Relaxed structures from a DFT study of an O vacancy in a stack of amorphous SiO2 between Mo(110) electrodes with 1.8 more O per nm²

They can include metastable forms and reference structures, such as a clean host or a free molecule. Learned potentials proposed many of the starting structures, and made any amorphous part.

A periodic cell (Mo80O87Si42), relaxed in r2SCAN:
209
Lattice="10.3305 0 0 -0.961 10.8722 0 0.6395 -0.0669 28.3016" pbc="T T T"
Mo 8.196 0.466 0.045
Mo 0.238 2.519 0.045
Mo 5.267 3.854 0.02
Mo 5.082 6.459 0.003
Mo 2.393 7.275 0.014
Mo -0.28 7.799 0.007
Mo 2.948 1.789 0.1
Mo 7.971 3.126 0.057
Mo 7.689 5.847 0.15
Mo 7.317 8.583 0.091
Mo 2.078 9.891 0.071
Mo -0.438 10.774 0.056
Mo 4.384 0.062 2.15
Mo 3.843 5.533 2.141
Mo 9.372 1.431 2.212
Mo 6.736 2.139 2.189
Mo 4.137 2.802 2.214
Mo 1.446 3.51 2.194
Mo 9.144 4.157 2.23
Mo 6.497 4.847 2.2
Mo 1.203 6.218 2.195
Mo 8.913 6.868 2.189
Mo 6.208 7.579 2.169
Mo 3.62 8.244 2.185
Mo 0.975 8.948 2.178
Mo 8.676 9.591 2.17
Mo 6.008 10.319 2.184
Mo 1.686 0.79 2.264
Mo 8.182 0.441 4.421
Mo 5.545 1.109 4.434
Mo 2.899 1.787 4.432
Mo 7.95 3.145 4.424
Mo 5.294 3.828 4.434
Mo 2.655 4.51 4.416
Mo 7.697 5.871 4.416
Mo 5.038 6.554 4.427
Mo 2.417 7.236 4.41
Mo -0.214 7.918 4.427
Mo 7.463 8.604 4.403
Mo 4.812 9.27 4.403
Mo 2.182 9.952 4.438
Mo -0.459 10.635 4.438
Mo 0.256 2.486 4.469
Mo 0.024 5.202 4.451
Mo 4.364 0.101 6.646
Mo 6.5 4.832 6.641
Mo 3.831 5.557 6.642
Mo 8.9 6.938 6.633
Mo 6.253 7.594 6.572
Mo 1.006 8.932 6.637
Mo 1.721 0.766 6.739
Mo 9.401 1.478 6.683
Mo 6.73 2.13 6.672
Mo 4.081 2.835 6.684
Mo 1.474 3.506 6.671
Mo 9.115 4.195 6.67
Mo 1.227 6.21 6.69
Mo 3.605 8.278 6.704
Mo 8.668 9.638 6.67
Mo 6.056 10.277 6.664
Mo 5.552 1.059 8.75
Mo 7.636 6.039 8.724
Mo 5.116 6.534 8.729
Mo 2.979 1.747 8.836
Mo 0.227 2.671 8.848
Mo -0.081 5.138 8.779
Mo -0.228 8.003 8.762
Mo 4.851 9.313 8.761
Mo 8.226 0.592 8.853
Mo 7.887 3.018 8.894
Mo 5.224 3.982 8.935
Mo 2.627 4.487 8.939
Mo 2.497 7.326 8.932
Mo 7.404 8.551 8.897
Mo -0.407 10.512 8.876
Mo 2.214 10.072 9.083
O 1.833 2.847 10.032
O 8.923 5.736 10.349
O 9.585 0.292 10.453
O 6.575 3.394 10.547
O 4.186 7.025 10.559
O 7.078 8.603 10.836
Si 4.34 5.413 10.922
Si 1.239 8.696 10.857
O -0.157 7.817 11.109
O 2.765 5.065 11.365
Si 9.449 6.454 11.703
Si 6.599 4.005 12.047
Si 2.635 10.533 11.992
Si 9.638 0.387 12.066
O 5.379 5.07 12.195
O 0.285 5.521 12.337
O 8.204 4.379 12.408
Si 7.464 8.512 12.378
O 1.576 9.282 12.363
O 0.807 0.724 12.481
O 8.76 1.638 12.591
Si 1.712 4.811 12.552
O 8.324 7.136 12.671
O 4.02 9.937 12.699
O 1.609 3.23 12.847
O 8.261 9.877 12.784
O 3.204 0.974 13.02
Si 1.767 1.682 13.317
O 6.667 2.9 13.285
Si 8.328 2.997 13.323
O 6.166 8.492 13.357
O 2.329 5.531 13.859
Si 4.906 9.334 13.88
O 9.267 3.245 14.622
O 5.348 10.585 14.817
O 1.206 1.794 14.886
O 4.177 8.256 14.913
Si 2.397 5.094 15.388
O 5.575 2.255 15.455
Si 0.216 2.901 15.589
O 3.751 4.226 15.574
Si 6.355 0.891 15.874
O 1.096 4.257 15.866
O 7.894 1.215 16.214
O 2.565 6.499 16.199
Si 4.976 3.491 16.276
Si 3.613 7.712 16.284
O 6.153 4.626 16.585
O 9.941 2.439 17.048
O 3.03 8.885 17.209
O 5.687 0.471 17.29
O 4.85 6.948 17.312
Si 8.838 1.323 17.519
O 4.476 2.887 17.691
Si 6.266 5.761 17.694
O 8.66 10.813 17.736
O 0.568 9.482 17.873
O 3.268 0.574 17.988
O 7.75 6.304 17.981
Si 2.105 9.846 18.141
Si 4.666 1.362 18.193
Si 9.557 9.898 18.684
O 7.938 1.539 18.887
Si 4.283 6.603 18.946
O 8.732 8.531 18.921
O 5.428 5.448 19.055
O 2.754 6.164 19.058
O 0.047 6.455 19.077
Si 8.813 6.945 19.123
O 5.347 1.457 19.652
O 4.734 7.896 19.712
O 2.526 9.583 19.656
Si 6.867 1.001 20.026
Si 1.393 6.289 20.013
O -0.384 10.66 20.058
O 5.82 10.251 20.153
O 8.224 6.581 20.561
O 1.262 4.999 20.939
Si 5.202 8.941 20.868
O 1.696 7.541 20.978
Si 2.332 9.023 21.151
O 7.243 1.605 21.465
O 6.403 8.25 21.663
Si -0.169 10.587 21.681
O 3.845 9.117 21.755
Si 7.423 7.007 21.896
O 1.251 9.858 21.977
O 8.845 9.803 22.205
O 6.588 5.718 22.306
O 0.942 1.138 22.4
O 10.19 3.525 22.548
Si 1.203 4.454 22.476
O 2.449 3.408 22.706
Si 7.434 1.518 23.069
O 8.402 7.454 23.094
O 4.839 4.206 23.221
Si 10.345 2.098 23.323
O 8.976 1.249 23.436
O 1.289 5.611 23.579
Si 8.495 9.001 23.581
O 7.136 2.942 23.731
Si 5.77 5.435 23.663
O 6.511 0.389 23.752
Si 3.549 3.516 23.885
O 4.909 6.704 24.107
O 7.146 9.36 24.401
O 9.807 9.256 24.492
O 3.996 2.186 24.694
O 4.433 9.117 24.707
O 0.546 2.459 24.809
O 6.789 5.134 24.9
Si 5.736 10.078 24.861
O 3.036 4.502 25.046
O 2.53 7.179 25.105
Si 7.211 3.605 25.197
Si 1.871 5.635 25.203
Si 4.099 7.604 25.177
O 0.419 4.982 25.828
O 8.641 3.394 25.912
O 6.056 2.939 26.145
Si 10.345 3.347 26.114
Si 9.866 9.336 26.092
Si 4.454 2.301 26.292
O 5.768 10.544 26.411
O 4.667 7.467 26.724
O 9.233 7.97 26.733
O 9.102 10.637 26.697
O 1.019 9.428 26.798
O 2.356 5.666 27.048
Mo 5.486 9.158 28.137
Mo 6.193 0.908 28.222
Mo 0.668 5.137 28.208
Mo 3.354 4.318 28.297

A periodic cell (Mo80O87Si42), relaxed in r2SCAN:
209
Lattice="10.3305 0 0 -0.961 10.8722 0 0.6395 -0.0669 28.3016" pbc="T T T"
Mo 8.195 0.382 0.044
Mo 0.242 2.469 0.018
Mo 8.003 3.056 0.045
Mo 5.297 3.753 0.033
Mo 2.779 4.256 0.024
Mo 5.078 6.39 0.016
Mo -0.295 7.723 0.007
Mo 2.964 1.68 0.091
Mo 2.416 7.159 0.056
Mo 7.323 8.49 0.112
Mo 2.08 9.787 0.072
Mo -0.441 10.706 0.068
Mo 7.699 5.764 0.159
Mo 9.367 1.343 2.212
Mo 6.737 2.042 2.192
Mo 4.14 2.692 2.231
Mo 1.447 3.397 2.21
Mo 9.147 4.064 2.239
Mo 6.504 4.752 2.21
Mo 3.858 5.431 2.18
Mo 1.199 6.114 2.231
Mo 8.911 6.779 2.211
Mo 6.212 7.482 2.181
Mo 3.621 8.134 2.21
Mo 0.974 8.85 2.187
Mo 8.673 9.495 2.178
Mo 6.005 10.222 2.188
Mo 3.422 10.827 2.157
Mo 1.686 0.698 2.26
Mo 8.181 0.336 4.421
Mo 5.547 0.999 4.437
Mo 2.897 1.671 4.432
Mo 7.946 3.038 4.439
Mo 2.654 4.399 4.437
Mo 7.693 5.76 4.441
Mo 5.041 6.44 4.436
Mo 2.411 7.129 4.438
Mo -0.225 7.802 4.444
Mo 7.458 8.491 4.42
Mo 4.82 9.156 4.407
Mo 2.173 9.841 4.442
Mo -0.469 10.529 4.442
Mo 0.244 2.385 4.469
Mo 5.298 3.714 4.45
Mo 0.016 5.094 4.473
Mo 4.368 -0.011 6.607
Mo 6.258 7.471 6.607
Mo 1.684 0.67 6.706
Mo 9.383 1.351 6.709
Mo 6.728 2.022 6.688
Mo 4.073 2.707 6.688
Mo 1.461 3.378 6.672
Mo 9.12 4.069 6.706
Mo 6.487 4.717 6.653
Mo 3.825 5.43 6.659
Mo 1.211 6.09 6.728
Mo 8.889 6.815 6.679
Mo 3.605 8.13 6.693
Mo 0.974 8.811 6.663
Mo 8.659 9.51 6.674
Mo 6.033 10.155 6.657
Mo 5.539 0.954 8.741
Mo 5.11 6.416 8.737
Mo 8.23 0.421 8.829
Mo 2.964 1.577 8.799
Mo -0.086 4.99 8.8
Mo 7.637 5.889 8.779
Mo -0.239 7.908 8.837
Mo 4.827 9.227 8.765
Mo 2.172 9.814 8.835
Mo 0.168 2.494 8.933
Mo 7.826 2.994 8.897
Mo 5.224 3.857 8.945
Mo 2.494 7.177 8.922
Mo 7.397 8.489 8.943
Mo -0.419 10.397 8.903
Mo 2.587 4.282 8.954
O 1.842 2.666 10.046
O 9.086 5.883 10.345
O 9.829 0.739 10.372
O 4.068 6.884 10.525
O 6.573 3.32 10.595
Si 4.264 5.277 10.916
O 7.059 8.526 10.868
Si 1.255 9.027 10.923
O 0.452 7.546 11.078
O 2.695 4.913 11.351
Si 9.699 6.47 11.74
Si 9.829 0.682 12.014
Si 6.565 3.98 12.082
O 5.279 4.965 12.2
O 8.101 4.558 12.433
O 0.295 5.307 12.44
Si 7.629 8.669 12.356
O 1.425 9.374 12.514
O 8.358 10.115 12.517
O 0.974 0.856 12.592
O 9.022 1.957 12.585
O 8.67 7.402 12.613
Si 1.797 4.706 12.678
O 1.949 3.16 13.143
O 3.942 9.874 13.082
O 6.755 2.891 13.319
Si 8.384 3.208 13.38
O 6.417 8.732 13.441
Si 1.747 1.659 13.746
Si 2.403 9.937 13.673
O 2.442 5.595 13.845
O 2.994 0.645 14.047
Si 5.138 9.45 14.113
O 9.227 3.551 14.711
O 6.452 -0.029 14.878
O 0.934 1.927 15.138
O 4.467 8.396 15.154
Si 2.408 5.416 15.449
O 5.363 2.458 15.483
Si 2.881 8.472 15.562
Si 0.115 3.199 15.765
Si 6.255 1.161 15.933
O 1.113 4.497 15.901
O 3.784 4.659 15.857
O 2.337 6.964 15.951
O 7.747 1.624 16.337
Si 4.931 3.695 16.443
O 6.306 4.492 16.854
O 2.758 9.333 16.93
O 9.818 2.755 17.215
O 5.548 0.675 17.312
O 5.263 6.832 17.372
Si 8.695 1.627 17.642
O 0.337 9.855 17.713
O 4.321 3.035 17.793
O 9.357 0.172 17.85
Si 6.421 5.746 17.873
O 7.97 6.205 18.088
Si 1.889 10.052 18.064
O 3.136 0.763 18.232
Si 4.551 1.521 18.289
Si 9.379 10.071 18.66
Si 4.477 6.679 18.82
O 2.91 6.229 18.887
O 8.721 8.608 18.865
O 7.823 1.846 19.016
O 0.203 6.643 19.093
Si 8.936 7.027 19.139
O 5.592 5.541 19.307
O 2.239 9.398 19.478
O 4.696 8.076 19.56
O 5.257 1.551 19.74
Si 1.605 6.309 19.891
Si 6.79 1.146 20.084
O 5.887 10.391 20.112
O 9.825 10.75 20.073
O 8.383 6.722 20.62
O 1.406 4.912 20.686
Si 5.212 9.051 20.724
O 1.987 7.398 21.03
Si 2.334 8.982 21.023
O 7.111 1.667 21.569
O 6.363 8.295 21.564
O 3.835 9.332 21.572
Si -0.194 10.55 21.659
Si 7.405 7.076 21.841
O 1.183 9.726 21.863
Si 1.274 4.369 22.201
O 8.812 9.799 22.223
O 10.278 3.431 22.338
O 6.578 5.77 22.252
O 1.002 1.041 22.49
O 2.526 3.383 22.602
Si 7.418 1.559 23.135
O 8.285 7.476 23.141
O 4.897 4.193 23.235
Si 10.362 2.083 23.257
O 1.251 5.599 23.263
O 8.979 1.259 23.389
Si 5.783 5.477 23.611
Si 8.454 9.013 23.593
O 7.224 3.007 23.789
Si 3.565 3.532 23.831
O 6.497 0.477 23.91
O 4.844 6.699 24.057
O 7.124 9.405 24.438
O 9.784 9.217 24.504
O 3.978 2.242 24.723
O 0.489 2.565 24.741
O 4.403 9.102 24.742
Si 1.764 5.656 24.822
O 2.949 4.559 24.914
O 6.786 5.224 24.884
Si 5.706 10.076 24.906
O 2.458 7.137 25.063
Si 7.225 3.711 25.222
Si 4.05 7.569 25.155
O 0.456 5.089 25.674
O 8.65 3.543 25.985
O 6.068 3.015 26.149
Si 10.368 3.471 26.056
Si 9.863 9.281 26.095
Si 4.478 2.344 26.302
O 5.753 10.461 26.488
O 4.609 7.383 26.705
O 9.223 7.921 26.744
O 9.125 10.596 26.712
O 1.014 9.346 26.823
O 2.434 5.536 27.224
Mo 5.461 9.053 28.147
Mo 6.16 0.825 28.239
Mo 0.729 5.103 28.28

A periodic cell (Mo80O87Si42), relaxed in r2SCAN:
209
Lattice="10.3305 0 0 -0.961 10.8722 0 0.6395 -0.0669 28.3016" pbc="T T T"
Mo 8.003 3.073 0.034
Mo 5.322 3.755 0.039
Mo 2.783 4.28 0.036
Mo 5.115 6.427 0.011
Mo 2.448 7.177 0.042
Mo 7.393 8.527 0.021
Mo -0.457 10.679 0.042
Mo 8.163 0.453 0.107
Mo 2.955 1.699 0.077
Mo 7.728 5.846 0.111
Mo -0.134 7.737 0.061
Mo 2.095 9.831 0.12
Mo 1.678 0.704 2.248
Mo 9.372 1.361 2.206
Mo 6.732 2.077 2.212
Mo 4.141 2.705 2.229
Mo 1.45 3.402 2.203
Mo 9.149 4.084 2.221
Mo 6.514 4.771 2.204
Mo 3.872 5.444 2.173
Mo 1.216 6.115 2.233
Mo 8.914 6.791 2.193
Mo 6.232 7.5 2.162
Mo 3.632 8.147 2.209
Mo 0.99 8.856 2.216
Mo 8.684 9.501 2.166
Mo 6.017 10.227 2.17
Mo 3.425 10.846 2.157
Mo 8.186 0.35 4.418
Mo 5.554 1.017 4.434
Mo 2.905 1.686 4.429
Mo 7.955 3.056 4.433
Mo 5.303 3.739 4.447
Mo 2.664 4.411 4.431
Mo 7.702 5.778 4.431
Mo 5.05 6.459 4.429
Mo 2.425 7.138 4.439
Mo -0.22 7.819 4.439
Mo 7.463 8.506 4.412
Mo 4.823 9.176 4.408
Mo 2.183 9.855 4.442
Mo -0.463 10.551 4.448
Mo 0.251 2.4 4.467
Mo 0.022 5.11 4.463
Mo 4.371 0.002 6.607
Mo 6.491 4.73 6.65
Mo 6.261 7.485 6.6
Mo 1.686 0.681 6.704
Mo 9.384 1.371 6.707
Mo 6.729 2.038 6.68
Mo 4.074 2.719 6.686
Mo 1.464 3.393 6.668
Mo 9.123 4.086 6.703
Mo 3.83 5.442 6.66
Mo 1.217 6.104 6.719
Mo 8.893 6.829 6.671
Mo 3.612 8.145 6.689
Mo 0.98 8.822 6.661
Mo 8.662 9.524 6.671
Mo 6.04 10.171 6.657
Mo 5.542 0.966 8.741
Mo 5.109 6.428 8.733
Mo 8.227 0.451 8.824
Mo 2.972 1.591 8.797
Mo -0.084 5.007 8.796
Mo 7.642 5.911 8.773
Mo -0.237 7.923 8.828
Mo 4.828 9.237 8.765
Mo 2.177 9.827 8.832
Mo 0.177 2.512 8.928
Mo 7.834 2.997 8.901
Mo 5.227 3.874 8.946
Mo 2.494 7.185 8.925
Mo 7.402 8.495 8.934
Mo -0.415 10.411 8.898
Mo 2.593 4.297 8.951
O 1.848 2.679 10.044
O 9.077 5.878 10.345
O 9.829 0.747 10.368
O 4.068 6.9 10.523
O 6.59 3.361 10.591
Si 4.264 5.292 10.915
O 7.053 8.552 10.859
Si 1.25 9.035 10.916
O 0.44 7.556 11.068
O 2.695 4.928 11.35
Si 9.689 6.478 11.735
Si 9.823 0.695 12.01
Si 6.569 4.005 12.084
O 5.278 4.983 12.203
Si 7.621 8.685 12.348
O 8.101 4.584 12.45
O 0.291 5.319 12.434
O 1.421 9.381 12.507
O 8.344 10.134 12.518
O 0.969 0.864 12.59
O 9.024 1.979 12.576
O 8.661 7.417 12.602
Si 1.792 4.717 12.673
O 1.944 3.171 13.141
O 3.937 9.885 13.079
O 6.754 2.904 13.311
Si 8.384 3.223 13.38
O 6.407 8.736 13.433
Si 1.743 1.668 13.742
Si 2.396 9.945 13.666
O 2.431 5.608 13.843
O 2.99 0.653 14.042
Si 5.133 9.457 14.109
O 9.222 3.555 14.716
O 6.455 -0.026 14.877
O 0.932 1.934 15.136
O 4.458 8.406 15.151
Si 2.402 5.422 15.445
O 5.356 2.457 15.472
Si 2.871 8.48 15.556
Si 0.112 3.202 15.766
O 3.78 4.664 15.841
Si 6.249 1.164 15.93
O 1.109 4.502 15.903
O 2.333 6.97 15.95
O 7.738 1.631 16.342
Si 4.919 3.694 16.431
O 6.297 4.483 16.849
O 2.741 9.341 16.924
O 9.817 2.752 17.216
O 5.535 0.68 17.307
O 5.255 6.824 17.342
Si 8.685 1.633 17.646
O 0.316 9.874 17.701
O 4.297 3.035 17.775
O 9.332 0.172 17.867
Si 6.415 5.747 17.854
O 7.968 6.203 18.057
Si 1.869 10.054 18.06
O 3.127 0.76 18.244
Si 4.536 1.526 18.282
Si 9.364 10.068 18.66
Si 4.468 6.687 18.791
O 2.906 6.221 18.871
O 8.72 8.597 18.856
O 7.815 1.867 19.019
O 0.199 6.627 19.085
Si 8.933 7.014 19.119
O 5.591 5.564 19.294
O 4.672 8.101 19.505
O 2.194 9.379 19.469
O 5.245 1.573 19.731
Si 1.604 6.293 19.88
Si 6.775 1.163 20.077
O 5.87 10.407 20.089
O 9.808 10.729 20.083
O 8.365 6.693 20.592
O 1.41 4.895 20.677
Si 5.194 9.06 20.681
O 1.99 7.378 21.023
Si 2.319 8.965 21.012
O 6.35 8.292 21.5
O 3.823 9.329 21.542
O 7.084 1.671 21.568
Si -0.204 10.523 21.667
Si 7.364 7.054 21.791
O 1.171 9.696 21.868
Si 1.272 4.345 22.189
O 6.512 5.765 22.198
O 8.807 9.773 22.24
O 10.277 3.403 22.309
O 0.995 1.013 22.498
O 2.525 3.364 22.596
Si 7.401 1.559 23.132
O 8.224 7.442 23.108
Si 10.344 2.064 23.241
O 4.897 4.176 23.243
O 1.232 5.568 23.259
O 8.961 1.236 23.365
Si 5.765 5.48 23.587
Si 8.385 8.972 23.579
O 7.242 3.01 23.786
Si 3.562 3.513 23.829
O 6.466 0.492 23.911
O 4.823 6.695 24.047
O 7.047 9.377 24.394
O 9.676 9.116 24.553
O 3.976 2.227 24.724
O 0.457 2.555 24.725
O 4.345 9.104 24.717
O 6.805 5.252 24.834
Si 1.757 5.635 24.815
O 2.944 4.544 24.906
Si 5.65 10.072 24.888
O 2.435 7.122 25.05
Si 4.024 7.567 25.142
Si 7.227 3.741 25.206
O 0.463 5.072 25.687
O 8.641 3.57 25.989
O 6.049 3.082 26.127
Si 10.361 3.455 26.052
Si 9.789 9.014 26.131
Si 4.491 2.354 26.299
O 5.715 10.441 26.471
O 4.595 7.395 26.691
O 9.298 7.585 26.772
O 0.928 9.295 26.783
O 8.823 10.086 26.929
O 2.462 5.538 27.213
Mo 5.479 9.073 28.137
Mo 6.144 0.846 28.225
Mo 0.881 2.374 28.292
Mo 0.762 5.066 28.269

A periodic cell (Mo80O87Si42), relaxed in HSE06:
209
Lattice="10.3305 0 0 -0.961 10.8722 0 0.6395 -0.0669 28.3016" pbc="T T T"
Mo 0.243 2.442 0.028
Mo 2.977 1.734 0.121
Mo 8.022 3.083 0.074
Mo 5.342 3.763 0.087
Mo 2.784 4.295 0.104
Mo 7.759 5.871 0.14
Mo 5.125 6.442 0.073
Mo 2.445 7.167 0.081
Mo -0.084 7.771 0.116
Mo 7.385 8.546 0.076
Mo -0.438 10.653 0.075
Mo 8.179 0.437 0.152
Mo 2.104 9.849 0.205
Mo 9.384 1.365 2.212
Mo 6.745 2.08 2.23
Mo 1.461 3.407 2.219
Mo 9.16 4.085 2.234
Mo 6.532 4.77 2.225
Mo 3.887 5.45 2.19
Mo 8.921 6.787 2.209
Mo 6.241 7.498 2.185
Mo 3.642 8.148 2.23
Mo 0.998 8.858 2.241
Mo 8.695 9.507 2.193
Mo 6.034 10.236 2.205
Mo 3.441 10.845 2.165
Mo 1.679 0.71 2.264
Mo 4.16 2.707 2.252
Mo 1.228 6.114 2.253
Mo 8.195 0.356 4.42
Mo 5.572 1.024 4.444
Mo 2.922 1.689 4.421
Mo 7.974 3.061 4.431
Mo 5.318 3.747 4.439
Mo 2.677 4.414 4.433
Mo 7.716 5.78 4.436
Mo 5.06 6.467 4.44
Mo 2.435 7.143 4.439
Mo -0.205 7.821 4.449
Mo 7.474 8.512 4.424
Mo 4.832 9.184 4.41
Mo 2.197 9.863 4.45
Mo -0.452 10.558 4.446
Mo 0.259 2.407 4.471
Mo 0.033 5.117 4.461
Mo 4.381 0.012 6.593
Mo 1.479 3.402 6.648
Mo 6.513 4.733 6.642
Mo 3.844 5.448 6.631
Mo 6.265 7.488 6.58
Mo 0.986 8.829 6.64
Mo 1.695 0.683 6.687
Mo 9.396 1.383 6.686
Mo 6.733 2.045 6.663
Mo 4.081 2.72 6.672
Mo 9.134 4.093 6.698
Mo 1.231 6.106 6.71
Mo 8.904 6.836 6.659
Mo 3.618 8.153 6.686
Mo 8.665 9.528 6.658
Mo 6.051 10.171 6.66
Mo 5.537 0.954 8.696
Mo 2.977 1.607 8.748
Mo 7.653 5.957 8.746
Mo 5.11 6.42 8.694
Mo 4.819 9.25 8.725
Mo 8.235 0.496 8.784
Mo -0.07 5.011 8.765
Mo -0.221 7.952 8.784
Mo 2.168 9.827 8.795
Mo -0.404 10.426 8.841
Mo 0.193 2.53 8.877
Mo 7.855 2.954 8.886
Mo 5.231 3.896 8.904
Mo 2.626 4.297 8.909
Mo 2.517 7.198 8.87
Mo 7.42 8.456 8.917
O 1.857 2.704 9.977
O 9.826 0.721 10.328
O 9.075 5.838 10.311
O 6.621 3.405 10.527
O 4.066 6.892 10.468
O 7.066 8.607 10.812
Si 4.27 5.29 10.873
Si 1.281 9.018 10.878
O 0.369 7.599 11.009
O 2.708 4.921 11.322
Si 9.67 6.484 11.687
Si 9.816 0.683 11.97
Si 6.582 4.016 12.033
O 5.295 4.993 12.15
Si 7.608 8.692 12.316
O 8.111 4.574 12.429
O 0.306 5.358 12.389
O 9.017 1.968 12.533
O 1.446 9.353 12.47
O 8.341 10.13 12.504
O 0.96 0.852 12.552
Si 1.79 4.717 12.633
O 8.623 7.403 12.554
O 1.907 3.165 13.087
O 3.937 9.901 13.073
O 6.746 2.897 13.244
Si 8.374 3.204 13.344
O 6.39 8.743 13.397
Si 2.392 9.943 13.64
Si 1.727 1.665 13.699
O 2.435 5.577 13.818
O 2.97 0.647 14.001
Si 5.13 9.465 14.097
O 9.2 3.518 14.692
O 6.463 -0.024 14.869
O 0.928 1.931 15.098
O 4.45 8.42 15.14
Si 2.392 5.407 15.418
O 5.391 2.465 15.466
Si 2.861 8.478 15.535
Si 0.1 3.187 15.739
O 3.766 4.649 15.828
Si 6.256 1.157 15.931
O 1.092 4.491 15.869
O 2.326 6.961 15.904
O 7.742 1.597 16.368
Si 4.92 3.696 16.416
O 6.282 4.503 16.84
O 2.704 9.324 16.909
O 9.819 2.733 17.195
O 5.519 0.671 17.289
O 5.246 6.836 17.361
Si 8.694 1.622 17.665
O 0.314 9.864 17.749
O 4.298 3.029 17.753
O 9.343 0.169 17.91
Si 6.404 5.754 17.856
O 7.957 6.202 18.068
Si 1.872 10.051 18.064
O 3.125 0.759 18.227
Si 4.533 1.525 18.266
Si 9.363 10.056 18.703
Si 4.464 6.689 18.809
O 2.901 6.232 18.899
O 8.727 8.581 18.883
O 7.823 1.868 19.038
O 0.186 6.593 19.119
Si 8.924 6.996 19.137
O 5.58 5.557 19.291
O 4.684 8.096 19.528
O 2.234 9.406 19.477
O 5.246 1.583 19.711
Si 1.601 6.295 19.909
Si 6.766 1.177 20.089
O 5.86 10.422 20.105
O 9.792 10.707 20.132
O 8.341 6.674 20.602
O 1.448 4.91 20.732
Si 5.199 9.068 20.692
O 1.966 7.407 21.028
Si 2.331 8.983 21.019
O 6.368 8.316 21.505
O 7.039 1.684 21.59
O 3.834 9.323 21.558
Si -0.19 10.528 21.711
Si 7.347 7.056 21.798
O 1.202 9.729 21.883
Si 1.309 4.353 22.24
O 6.465 5.793 22.212
O 10.309 3.421 22.342
O 8.853 9.761 22.321
O 1.004 1.025 22.528
O 2.555 3.365 22.644
Si 7.391 1.551 23.147
O 8.211 7.425 23.113
O 8.959 1.252 23.325
Si 10.345 2.074 23.259
O 4.916 4.181 23.302
O 1.27 5.562 23.324
Si 5.786 5.484 23.629
Si 8.389 8.936 23.623
O 6.488 0.461 23.928
O 7.228 2.972 23.854
Si 3.588 3.502 23.88
O 4.856 6.679 24.15
O 7.057 9.357 24.435
O 9.656 9.011 24.628
O 4.009 2.213 24.765
O 0.426 2.544 24.757
O 6.874 5.254 24.828
O 4.36 9.09 24.764
Si 1.785 5.613 24.884
Si 5.664 10.06 24.926
O 2.961 4.513 24.966
O 2.465 7.1 25.116
Si 7.235 3.743 25.249
Si 4.041 7.564 25.213
O 0.482 5.053 25.745
O 8.641 3.56 26.043
Si 10.36 3.435 26.097
O 6.024 3.166 26.178
Si 9.76 8.946 26.202
Si 4.513 2.341 26.343
O 5.721 10.433 26.507
O 4.597 7.432 26.777
O 0.902 9.232 26.827
O 9.267 7.535 26.889
O 8.826 10.047 26.997
O 2.478 5.528 27.257
Mo 5.535 9.078 28.17
Mo 6.156 0.838 28.28
Mo 0.786 5.06 28.296
